Relaxed structures from a DFT study of these cases:
- a Si dangling bond (backed by three C) with P in place of the Si near the interface of SiO2 on the polar faces of 4H-SiC (model 3)
- a Si dangling bond (backed by three C) near the interface of SiO2 on the polar faces of 4H-SiC (model 3)

They can include metastable forms and reference structures, such as a clean host or a free molecule. Learned potentials proposed many of the starting structures, and made any amorphous part.

A periodic cell (C91H7O62PSi118, charge +2), relaxed in r2SCAN:
279
Lattice="11.0972 0 0 -0.4268 11.089 0 -0.2774 0.1456 26.3739" pbc="T T T"
C 4.123 4.498 0.596
C 3.273 7.486 0.585
C 0.038 0.054 0.739
C 8.031 0.789 0.662
C 5.029 1.527 0.689
C 1.959 2.185 0.741
C 10.129 3.013 0.718
C 7.134 3.765 0.667
C 1.154 5.222 0.735
C 5.507 9.647 0.668
C 9.297 5.968 0.784
C 6.311 6.71 0.751
C 0.332 8.174 0.782
C 8.508 8.984 0.811
C 2.415 10.412 0.835
Si 3.715 2.754 1.217
Si 2.866 5.74 1.25
Si 9.771 1.263 1.255
Si 6.737 2.029 1.291
Si 0.725 3.499 1.318
Si 8.847 4.243 1.304
Si 5.848 4.982 1.288
Si 8.027 7.205 1.326
Si 5.011 7.943 1.285
Si 4.189 10.886 1.266
Si -0.105 6.457 1.35
Si 2.028 8.658 1.36
Si 10.228 9.448 1.388
Si 7.172 10.186 1.353
Si 1.623 0.545 1.607
C 9.729 1.276 3.192
C 6.726 2.022 3.191
C 3.722 2.761 3.158
C 0.746 3.498 3.221
C 8.853 4.236 3.208
C 5.858 4.98 3.187
C 2.884 5.729 3.171
C -0.098 6.459 3.243
C 8.015 7.216 3.221
C 5.008 7.941 3.191
C 7.164 10.164 3.233
C 4.168 10.889 3.192
C 2.039 8.666 3.256
C 10.176 9.425 3.275
C 1.613 0.544 3.404
Si 6.299 0.299 3.831
Si 8.438 2.508 3.818
Si 5.435 3.255 3.803
Si 2.458 4 3.811
Si 10.564 4.735 3.841
Si 7.574 5.474 3.818
Si 4.583 6.215 3.815
Si 6.721 8.432 3.829
Si 3.743 9.169 3.844
Si 3.344 1.049 3.869
Si 0.31 1.793 3.889
Si 1.61 6.943 3.853
Si 9.725 7.695 3.858
Si 0.767 9.886 3.927
Si 8.878 10.653 3.853
C 6.299 0.295 5.736
C 8.435 2.509 5.731
C 5.441 3.255 5.717
C 2.461 3.999 5.73
C 10.571 4.736 5.749
C 7.576 5.472 5.728
C 4.586 6.215 5.726
C 6.72 8.427 5.736
C 3.329 1.046 5.769
C 0.32 1.787 5.782
C 1.612 6.949 5.76
C 9.719 7.693 5.762
C 3.741 9.173 5.752
C 0.762 9.901 5.812
C 8.868 10.647 5.758
Si 6.721 2.022 6.336
Si 8.862 4.239 6.338
Si 5.864 4.982 6.334
Si 8.005 7.197 6.341
Si 7.153 10.15 6.348
Si 1.611 0.554 6.387
Si 9.712 1.284 6.366
Si 3.74 2.774 6.358
Si 0.758 3.512 6.37
Si 2.888 5.718 6.36
Si -0.095 6.461 6.363
Si 5.013 7.935 6.354
Si 2.044 8.669 6.389
Si 10.143 9.415 6.384
Si 4.171 10.894 6.369
C 6.719 2.018 8.233
C 8.869 4.241 8.236
C 5.861 4.983 8.239
C 8.011 7.199 8.246
C 1.606 0.554 8.3
C 9.715 1.279 8.259
C 3.732 2.772 8.256
C 0.76 3.511 8.278
C 2.883 5.722 8.271
C -0.091 6.47 8.276
C 5.01 7.932 8.262
C 2.04 8.675 8.295
C 10.145 9.418 8.296
C 7.152 10.143 8.251
C 4.162 10.892 8.265
Si 7.152 3.749 8.828
Si 9.295 5.968 8.845
Si 6.303 6.708 8.847
Si 10.99 0.06 8.903
Si 8.004 0.783 8.852
Si 5.002 1.536 8.867
Si 2.041 2.282 8.915
Si 10.146 3 8.868
Si 4.152 4.487 8.886
Si 1.183 5.234 8.894
Si 3.308 7.436 8.914
Si 0.337 8.194 8.902
Si 8.434 8.92 8.874
Si 5.441 9.658 8.874
Si 2.459 10.403 8.908
C 7.999 0.77 10.736
C 7.157 3.753 10.704
C -0.114 0.066 10.85
C 4.989 1.537 10.762
C 2.039 2.288 10.84
C 10.145 2.988 10.762
C 4.144 4.493 10.798
C 1.177 5.238 10.827
C 9.311 5.974 10.761
C 6.313 6.713 10.755
C 3.299 7.434 10.84
C 8.446 8.909 10.816
C 5.44 9.652 10.772
C 2.453 10.406 10.816
C 0.343 8.206 10.855
Si 6.714 2.02 11.285
Si 8.87 4.229 11.31
Si 5.875 4.979 11.317
Si 8.02 7.166 11.336
Si 1.613 0.558 11.446
Si 9.657 1.29 11.426
Si 0.732 3.509 11.422
Si -0.091 6.474 11.37
Si 5.021 7.927 11.393
Si 10.146 9.429 11.392
Si 7.141 10.15 11.38
Si 4.17 10.896 11.395
Si 3.756 2.78 11.475
Si 2.876 5.708 11.487
Si 2.064 8.702 11.49
C 6.711 2.001 13.101
C 8.897 4.244 13.142
C 5.869 5.002 13.143
C 1.593 0.582 13.335
C 0.699 3.536 13.309
C 5.049 7.883 13.27
C 7.137 10.119 13.263
C 4.188 10.89 13.285
C 9.619 1.28 13.357
C -0.104 6.532 13.417
C 8.092 7.143 13.402
C 2.096 8.728 13.438
C 3.784 2.791 13.467
C 2.851 5.691 13.46
C 10.141 9.396 13.549
P 9.723 7.695 13.697
Si 6.312 0.345 13.789
Si 3.36 1.029 13.943
Si 0.236 1.798 13.863
Si 8.278 2.631 13.876
Si 5.64 3.3 13.906
Si 10.483 4.735 13.921
Si 7.538 5.214 13.931
Si 4.636 6.148 13.891
Si 6.734 8.393 13.866
Si 3.878 9.172 13.982
Si 8.739 10.672 14.031
Si 2.38 3.921 14.076
Si 1.684 7.031 14.082
Si 0.857 9.992 14.108
C 7.164 3.7 15.137
O 6.454 0.557 15.4
O 0.072 1.869 15.467
O 10.191 4.89 15.531
O 4.872 5.944 15.49
O 6.726 8.241 15.48
O 3.415 0.841 15.559
O 4.249 9.136 15.605
O 2.027 3.637 15.696
O 1.739 7.224 15.703
O 1.016 10.243 15.738
O 8.452 10.672 15.653
H 7.158 3.679 16.222
Si 5.564 8.733 16.522
Si 7.105 11.115 16.49
Si 2.402 0.174 16.636
Si 0.988 2.648 16.55
Si 10.493 4.896 17.139
Si 4.723 6.033 17.098
Si 1.864 6.758 17.269
O 6.309 9.944 17.291
O 1.686 1.449 17.355
O 7.912 1.216 17.477
O -0.051 3.423 17.511
O 0.605 5.846 17.507
O 3.18 5.872 17.474
O 5.228 7.521 17.523
O 5.518 4.841 17.8
O 2.733 10.529 17.831
O 9.308 5.535 18.027
O 1.83 7.852 18.442
Si 7.614 1.671 18.989
O 7.055 3.185 19.017
Si 5.735 4.095 19.227
O 10.509 7.657 19.425
Si 9.617 6.286 19.474
Si 2.591 10.533 19.457
O 4.477 3.164 19.629
O 6.539 0.679 19.696
Si 0.905 8.227 19.747
O 9.015 1.605 19.788
O 1.159 9.837 19.843
O 3.842 9.614 19.929
O 8.169 6.692 20.03
O 3.071 0.944 20.068
O 5.98 5.223 20.347
O 10.418 5.169 20.344
O 5.872 7.871 20.519
Si 3.855 2.182 20.776
Si 6.765 6.559 20.812
Si 4.779 8.935 21.064
O 1.349 7.626 21.187
Si 6.289 0.599 21.316
Si 9.069 1.689 21.4
O 5.037 1.546 21.683
O 2.927 3.055 21.756
O 9.417 3.191 21.832
Si 10.359 4.497 21.82
O 5.587 10.16 21.769
O 10.142 0.656 22.005
O 7.617 1.234 21.988
O 2.796 5.702 22.093
O 3.806 8.135 22.063
Si 2.465 7.275 22.313
O 0.697 4.146 22.441
O 7.097 6.388 22.388
Si 2.298 4.257 22.628
O 9.644 5.582 22.757
O 8.739 9.634 23.251
Si 8.261 6 23.434
Si 9.508 11.051 23.442
O 2.007 7.594 23.871
O -0.12 11.006 24.111
O 2.708 4.191 24.21
O 8.67 7.277 24.318
Si 8.059 8.74 24.417
O 9.039 0.831 24.463
O 7.791 4.903 24.496
O 6.452 8.615 24.521
O 5.288 4.143 24.599
O 7.141 2.428 24.657
O 3.957 9.117 24.684
O 5.964 11.103 24.657
O 4.082 6.413 24.756
Si 3.168 7.735 25.047
Si 3.922 4.828 25.098
Si 7.598 0.99 25.177
Si 6.765 3.878 25.183
Si 5.386 9.675 25.18
Si 0.827 0.39 25.552
O 1.366 1.965 25.698
O 8.542 9.442 25.787
O 1.75 10.546 25.786
H 4.758 1.654 25.963
H 9.884 3.184 25.993
H 0.824 5.362 26.009
H 6.051 6.856 26.029
H 9.054 6.13 26.069
H 0.056 8.331 26.057

A periodic cell (C91H7O62PSi118, charge +2), relaxed in HSE06:
279
Lattice="11.0972 0 0 -0.4268 11.089 0 -0.2774 0.1456 26.3739" pbc="T T T"
C 4.116 4.494 0.612
C 3.271 7.484 0.599
C 8.029 0.788 0.681
C 5.025 1.526 0.71
C 10.126 3.013 0.739
C 7.13 3.765 0.684
C 5.504 9.646 0.689
C 0.036 0.055 0.759
C 1.954 2.182 0.756
C 1.15 5.221 0.755
C 9.292 5.968 0.801
C 6.307 6.71 0.771
C 0.331 8.173 0.801
C 8.508 8.979 0.822
C 2.408 10.412 0.842
Si 3.71 2.751 1.238
Si 9.768 1.264 1.276
Si 6.734 2.027 1.309
Si 0.723 3.497 1.341
Si 8.843 4.243 1.321
Si 5.842 4.98 1.303
Si 2.863 5.74 1.267
Si 8.024 7.205 1.349
Si 5.006 7.941 1.304
Si 4.184 10.884 1.284
Si -0.109 6.456 1.369
Si 2.026 8.659 1.376
Si 10.226 9.447 1.407
Si 7.171 10.183 1.368
Si 1.622 0.544 1.627
C 9.727 1.276 3.207
C 6.724 2.021 3.205
C 3.719 2.761 3.173
C 0.744 3.498 3.238
C 8.851 4.236 3.223
C 5.854 4.979 3.2
C 2.882 5.729 3.185
C 8.012 7.215 3.239
C 5.006 7.94 3.206
C 7.163 10.162 3.247
C 4.165 10.888 3.205
C -0.1 6.458 3.259
C 2.038 8.665 3.269
C 10.174 9.425 3.291
C 1.612 0.543 3.422
Si 6.297 0.298 3.841
Si 8.436 2.507 3.83
Si 5.433 3.255 3.814
Si 2.456 4.001 3.824
Si 7.571 5.473 3.83
Si 4.58 6.214 3.826
Si 6.719 8.431 3.841
Si 3.343 1.048 3.882
Si 0.308 1.793 3.902
Si 10.562 4.734 3.854
Si 1.609 6.943 3.865
Si 9.723 7.695 3.871
Si 3.741 9.169 3.856
Si 0.766 9.885 3.939
Si 8.876 10.652 3.865
C 6.298 0.294 5.742
C 8.434 2.509 5.738
C 5.439 3.255 5.724
C 2.46 3.999 5.738
C 7.574 5.472 5.736
C 4.585 6.215 5.733
C 6.719 8.427 5.744
C 3.328 1.046 5.777
C 0.319 1.787 5.791
C 10.57 4.737 5.757
C 1.611 6.949 5.767
C 9.718 7.693 5.771
C 3.74 9.173 5.76
C 0.761 9.9 5.821
C 8.867 10.647 5.766
Si 6.72 2.021 6.339
Si 8.861 4.239 6.341
Si 5.862 4.981 6.338
Si 8.004 7.197 6.346
Si 1.611 0.554 6.392
Si 9.711 1.284 6.371
Si 3.74 2.774 6.363
Si 0.757 3.513 6.375
Si 2.887 5.719 6.365
Si -0.096 6.461 6.368
Si 5.012 7.935 6.359
Si 2.043 8.669 6.394
Si 10.143 9.415 6.39
Si 7.152 10.149 6.352
Si 4.17 10.894 6.373
C 6.718 2.017 8.234
C 8.869 4.241 8.237
C 5.86 4.983 8.24
C 8.011 7.199 8.247
C 1.606 0.554 8.302
C 9.715 1.278 8.26
C 3.732 2.773 8.257
C 0.761 3.511 8.28
C 2.883 5.723 8.272
C -0.09 6.471 8.277
C 5.009 7.932 8.263
C 2.04 8.675 8.297
C 10.145 9.419 8.299
C 7.152 10.142 8.252
C 4.161 10.892 8.266
Si 8.005 0.783 8.848
Si 7.152 3.749 8.823
Si 9.296 5.969 8.842
Si 6.303 6.708 8.844
Si 10.991 0.06 8.904
Si 5.001 1.536 8.864
Si 2.041 2.283 8.914
Si 10.146 3 8.864
Si 4.151 4.487 8.884
Si 1.184 5.234 8.893
Si 3.308 7.436 8.912
Si 0.338 8.195 8.902
Si 8.435 8.919 8.873
Si 5.441 9.658 8.872
Si 2.459 10.403 8.907
C 8 0.769 10.729
C 7.158 3.754 10.696
C 6.314 6.714 10.747
C -0.114 0.067 10.846
C 4.988 1.537 10.756
C 2.04 2.29 10.836
C 10.147 2.987 10.755
C 4.143 4.494 10.792
C 1.178 5.239 10.821
C 9.313 5.975 10.752
C 3.299 7.434 10.835
C 0.345 8.207 10.85
C 8.447 8.909 10.809
C 5.44 9.651 10.766
C 2.454 10.407 10.812
Si 6.715 2.02 11.27
Si 8.872 4.23 11.296
Si 5.875 4.98 11.303
Si 8.021 7.165 11.325
Si 1.613 0.56 11.437
Si 9.657 1.291 11.418
Si 0.733 3.511 11.412
Si -0.09 6.474 11.359
Si 5.022 7.926 11.381
Si 10.146 9.429 11.38
Si 7.142 10.15 11.368
Si 4.171 10.897 11.386
Si 3.758 2.781 11.469
Si 2.876 5.709 11.48
Si 2.065 8.703 11.483
C 6.712 2 13.083
C 8.902 4.246 13.125
C 5.871 5.005 13.125
C 7.14 10.117 13.248
C 1.593 0.585 13.324
C 9.617 1.283 13.347
C 0.699 3.541 13.296
C 5.052 7.881 13.255
C 4.191 10.891 13.276
C 2.85 5.692 13.448
C -0.104 6.539 13.408
C 8.1 7.141 13.386
C 2.099 8.732 13.426
C 3.79 2.793 13.456
C 10.142 9.391 13.537
P 9.726 7.698 13.649
Si 6.318 0.345 13.775
Si 0.236 1.803 13.847
Si 6.739 8.391 13.845
Si 3.361 1.03 13.931
Si 8.277 2.634 13.855
Si 5.645 3.303 13.885
Si 10.483 4.74 13.91
Si 7.541 5.213 13.907
Si 4.636 6.146 13.876
Si 3.885 9.172 13.967
Si 8.74 10.671 14.013
Si 2.382 3.922 14.059
Si 1.685 7.036 14.071
Si 0.86 9.995 14.095
C 7.166 3.704 15.108
O 6.474 0.559 15.382
O 0.07 1.881 15.449
O 3.412 0.837 15.545
O 10.187 4.902 15.518
O 4.872 5.934 15.471
O 6.74 8.231 15.455
O 4.267 9.13 15.585
O 8.461 10.665 15.633
O 2.029 3.638 15.674
O 1.739 7.235 15.689
O 1.012 10.249 15.721
H 7.158 3.684 16.193
Si 0.988 2.657 16.527
Si 5.581 8.722 16.495
Si 7.118 11.107 16.471
Si 2.395 0.18 16.622
Si 10.497 4.908 17.123
Si 4.725 6.03 17.077
O 1.682 1.458 17.33
Si 1.864 6.773 17.256
O 6.323 9.933 17.262
O 7.925 1.198 17.466
O -0.044 3.437 17.488
O 0.607 5.859 17.483
O 3.182 5.893 17.456
O 5.248 7.511 17.494
O 5.505 4.831 17.782
O 2.714 10.54 17.825
O 9.321 5.543 18.023
O 1.824 7.855 18.438
Si 7.619 1.662 18.972
O 7.052 3.172 18.983
Si 5.739 4.087 19.206
O 10.515 7.661 19.427
Si 2.586 10.54 19.45
Si 9.616 6.297 19.47
O 4.483 3.165 19.624
O 6.542 0.678 19.681
Si 0.909 8.231 19.747
O 9.015 1.593 19.778
O 1.16 9.839 19.841
O 3.837 9.624 19.921
O 8.167 6.716 20.008
O 3.066 0.951 20.061
O 6.003 5.219 20.316
O 10.399 5.184 20.356
O 5.858 7.86 20.516
Si 3.855 2.186 20.768
Si 6.769 6.558 20.794
Si 4.776 8.939 21.051
O 1.357 7.633 21.186
Si 6.29 0.6 21.297
Si 9.071 1.676 21.389
O 5.035 1.538 21.664
O 2.939 3.068 21.75
O 5.596 10.16 21.744
O 9.445 3.171 21.812
Si 10.361 4.49 21.819
O 10.126 0.636 22.012
O 7.612 1.242 21.968
O 2.801 5.714 22.099
O 3.802 8.154 22.058
Si 2.47 7.286 22.315
O 0.708 4.155 22.423
O 7.109 6.371 22.364
Si 2.305 4.266 22.622
O 9.636 5.541 22.783
O 8.76 9.623 23.28
Si 8.251 5.985 23.432
Si 9.505 11.05 23.459
O 2.021 7.599 23.875
O -0.124 11.036 24.129
O 2.707 4.194 24.205
O 8.66 7.265 24.309
Si 8.068 8.731 24.437
O 9.022 0.817 24.474
O 7.758 4.908 24.501
O 6.463 8.626 24.545
O 5.273 4.123 24.625
O 7.142 2.427 24.679
O 3.967 9.106 24.705
O 5.953 11.105 24.687
O 4.078 6.402 24.777
Si 3.913 4.82 25.111
Si 3.173 7.729 25.06
Si 7.59 0.989 25.198
Si 6.754 3.874 25.201
Si 5.389 9.674 25.205
Si 0.824 0.399 25.575
O 1.365 1.969 25.733
O 8.554 9.409 25.815
O 1.743 10.556 25.812
H 4.755 1.653 25.985
H 9.883 3.182 26.015
H 0.819 5.358 26.031
H 9.044 6.134 26.086
H 6.049 6.859 26.05
H 0.053 8.329 26.078

A periodic cell (C91H7O62PSi118, charge +1, net moment 1 μB), relaxed in HSE06:
279
Lattice="11.0972 0 0 -0.4268 11.089 0 -0.2774 0.1456 26.3739" pbc="T T T"
C 4.115 4.494 0.613
C 3.271 7.484 0.597
C 8.029 0.789 0.681
C 5.025 1.526 0.71
C 10.126 3.014 0.74
C 7.13 3.765 0.685
C 5.504 9.646 0.689
C 0.035 0.055 0.758
C 1.953 2.183 0.756
C 1.15 5.221 0.755
C 9.292 5.969 0.8
C 6.307 6.71 0.771
C 0.33 8.173 0.801
C 8.508 8.98 0.822
C 2.408 10.412 0.841
Si 3.709 2.751 1.242
Si 9.768 1.264 1.281
Si 6.733 2.028 1.314
Si 0.723 3.498 1.345
Si 8.844 4.243 1.326
Si 5.842 4.981 1.307
Si 2.862 5.74 1.27
Si 5.007 7.941 1.307
Si 4.183 10.885 1.288
Si -0.109 6.456 1.373
Si 8.024 7.205 1.353
Si 2.026 8.659 1.378
Si 10.226 9.447 1.412
Si 7.172 10.183 1.372
Si 1.622 0.545 1.629
C 9.727 1.276 3.207
C 6.724 2.022 3.205
C 3.719 2.761 3.172
C 0.744 3.498 3.238
C 8.851 4.236 3.222
C 5.854 4.979 3.2
C 2.882 5.73 3.184
C 8.013 7.215 3.239
C 5.005 7.941 3.205
C 7.163 10.162 3.246
C 4.165 10.888 3.205
C -0.1 6.459 3.259
C 2.037 8.666 3.267
C 10.174 9.426 3.291
C 1.612 0.543 3.42
Si 6.298 0.298 3.846
Si 8.436 2.508 3.836
Si 5.433 3.255 3.819
Si 2.456 4.001 3.829
Si 7.572 5.474 3.836
Si 4.58 6.215 3.831
Si 6.719 8.432 3.847
Si 3.342 1.048 3.886
Si 0.308 1.793 3.907
Si 10.562 4.735 3.86
Si 1.608 6.943 3.87
Si 9.723 7.696 3.878
Si 3.74 9.169 3.861
Si 0.766 9.885 3.945
Si 8.877 10.652 3.871
C 6.299 0.294 5.742
C 8.435 2.51 5.737
C 5.44 3.255 5.722
C 2.461 4 5.736
C 7.575 5.473 5.736
C 4.585 6.216 5.732
C 6.719 8.427 5.744
C 3.328 1.045 5.776
C 0.319 1.787 5.79
C 10.571 4.738 5.757
C 1.611 6.95 5.766
C 9.719 7.694 5.771
C 3.739 9.173 5.759
C 0.761 9.9 5.821
C 8.867 10.647 5.766
Si 6.721 2.021 6.344
Si 8.862 4.241 6.349
Si 5.864 4.982 6.344
Si 1.611 0.553 6.399
Si 9.711 1.284 6.378
Si 3.74 2.774 6.366
Si 0.757 3.513 6.38
Si 2.887 5.72 6.371
Si -0.096 6.463 6.379
Si 8.006 7.199 6.357
Si 5.013 7.935 6.365
Si 2.042 8.669 6.403
Si 10.143 9.415 6.402
Si 7.154 10.148 6.362
Si 4.171 10.894 6.379
C 6.719 2.017 8.232
C 8.871 4.245 8.237
C 5.862 4.984 8.237
C 8.013 7.201 8.247
C 1.606 0.554 8.3
C 9.716 1.279 8.258
C 3.733 2.773 8.253
C 0.762 3.512 8.276
C 2.883 5.723 8.268
C -0.089 6.473 8.277
C 5.01 7.932 8.26
C 2.038 8.674 8.298
C 10.146 9.419 8.299
C 7.155 10.14 8.254
C 4.162 10.891 8.265
Si 7.155 3.751 8.827
Si 10.99 0.058 8.917
Si 8.007 0.782 8.852
Si 5.002 1.536 8.866
Si 2.041 2.283 8.915
Si 10.147 3.001 8.867
Si 4.152 4.488 8.885
Si 1.182 5.237 8.902
Si 9.299 5.974 8.86
Si 6.307 6.71 8.855
Si 3.308 7.437 8.916
Si 0.333 8.196 8.925
Si 8.441 8.916 8.897
Si 5.443 9.657 8.876
Si 2.459 10.402 8.911
C 8.001 0.769 10.728
C 7.16 3.754 10.695
C 6.318 6.715 10.742
C -0.115 0.065 10.839
C 4.991 1.536 10.754
C 2.042 2.29 10.83
C 10.148 2.99 10.752
C 4.144 4.492 10.785
C 1.177 5.242 10.813
C 9.317 5.979 10.755
C 3.3 7.434 10.832
C 8.453 8.906 10.819
C 5.442 9.65 10.765
C 2.455 10.407 10.81
C 0.341 8.21 10.855
Si 6.718 2.02 11.271
Si 8.877 4.239 11.298
Si 5.876 4.984 11.298
Si 1.607 0.559 11.432
Si 9.663 1.29 11.415
Si 0.735 3.516 11.406
Si -0.09 6.48 11.411
Si 8.026 7.162 11.381
Si 5.025 7.921 11.38
Si 7.15 10.142 11.371
Si 4.172 10.894 11.385
Si 3.759 2.78 11.466
Si 2.873 5.706 11.473
Si 2.057 8.7 11.484
Si 10.148 9.432 11.458
C 6.714 2 13.082
C 8.906 4.251 13.124
C 5.865 5.002 13.118
C 7.14 10.113 13.25
C 1.595 0.588 13.318
C 9.615 1.289 13.343
C 0.702 3.537 13.29
C 5.045 7.88 13.254
C 4.192 10.889 13.273
C 3.792 2.79 13.45
C 2.852 5.688 13.439
C -0.093 6.524 13.374
C 8.076 7.129 13.352
C 2.092 8.729 13.426
C 10.146 9.415 13.472
Si 6.323 0.341 13.769
Si 0.235 1.804 13.837
Si 8.28 2.645 13.849
Si 6.745 8.372 13.838
Si 3.36 1.027 13.92
Si 5.649 3.305 13.879
Si 10.497 4.757 13.896
Si 7.542 5.241 13.89
Si 4.633 6.145 13.864
P 9.719 7.685 13.875
Si 2.384 3.92 14.046
Si 3.875 9.167 13.961
Si 8.759 10.663 13.998
Si 1.663 7.02 14.052
Si 0.832 9.993 14.077
C 7.166 3.719 15.098
O 6.47 0.559 15.38
O 0.074 1.88 15.442
O 3.412 0.839 15.538
O 10.198 4.891 15.515
O 4.862 5.936 15.466
O 6.733 8.237 15.455
O 4.257 9.132 15.584
O 8.465 10.665 15.625
O 2.035 3.639 15.668
O 1.738 7.218 15.68
O 1.006 10.249 15.712
H 7.162 3.705 16.182
Si 0.994 2.657 16.515
Si 5.576 8.728 16.485
Si 7.121 11.1 16.454
Si 2.389 0.177 16.603
Si 10.504 4.904 17.111
Si 4.72 6.038 17.067
Si 1.861 6.77 17.241
O 1.684 1.456 17.324
O 6.319 9.937 17.261
O 7.926 1.19 17.461
O -0.03 3.436 17.488
O 0.604 5.861 17.502
O 3.181 5.895 17.464
O 5.241 7.517 17.491
O 5.502 4.841 17.781
O 2.708 10.542 17.816
O 9.325 5.527 18.024
O 1.824 7.858 18.427
Si 7.616 1.659 18.959
O 7.047 3.168 18.98
Si 5.737 4.09 19.196
O 10.515 7.658 19.43
Si 2.583 10.54 19.436
Si 9.621 6.291 19.458
O 4.481 3.168 19.623
O 6.54 0.678 19.677
Si 0.913 8.228 19.734
O 9.009 1.593 19.776
O 1.161 9.836 19.841
O 3.836 9.625 19.915
O 8.172 6.712 20.003
O 3.066 0.949 20.058
O 6.006 5.215 20.315
O 10.4 5.186 20.362
O 5.863 7.86 20.511
Si 3.854 2.185 20.761
Si 6.773 6.556 20.784
Si 4.776 8.938 21.04
O 1.363 7.631 21.178
Si 6.288 0.6 21.29
Si 9.066 1.675 21.384
O 5.033 1.538 21.661
O 2.938 3.064 21.749
O 5.594 10.16 21.738
O 9.444 3.168 21.811
Si 10.36 4.488 21.82
O 10.123 0.637 22.01
O 7.609 1.24 21.967
O 3.808 8.149 22.05
O 2.802 5.711 22.097
Si 2.473 7.285 22.308
O 0.708 4.152 22.424
O 7.113 6.373 22.357
Si 2.305 4.263 22.621
O 9.635 5.531 22.793
O 8.761 9.625 23.28
Si 8.248 5.986 23.43
Si 9.503 11.053 23.458
O 2.026 7.599 23.869
O -0.126 11.041 24.129
O 2.706 4.193 24.204
O 8.66 7.267 24.302
Si 8.068 8.733 24.436
O 9.02 0.818 24.473
O 7.746 4.916 24.501
O 6.463 8.628 24.542
O 5.269 4.116 24.626
O 7.146 2.43 24.678
O 3.969 9.105 24.702
O 5.952 11.107 24.687
O 4.078 6.4 24.774
Si 3.911 4.817 25.115
Si 3.174 7.728 25.06
Si 7.589 0.991 25.201
Si 6.751 3.874 25.205
Si 5.389 9.675 25.207
Si 0.822 0.4 25.577
O 1.363 1.97 25.732
O 8.554 9.408 25.814
O 1.742 10.557 25.809
H 4.754 1.654 25.986
H 9.883 3.182 26.016
H 0.818 5.358 26.031
H 9.044 6.134 26.085
H 6.048 6.858 26.05
H 0.052 8.33 26.078
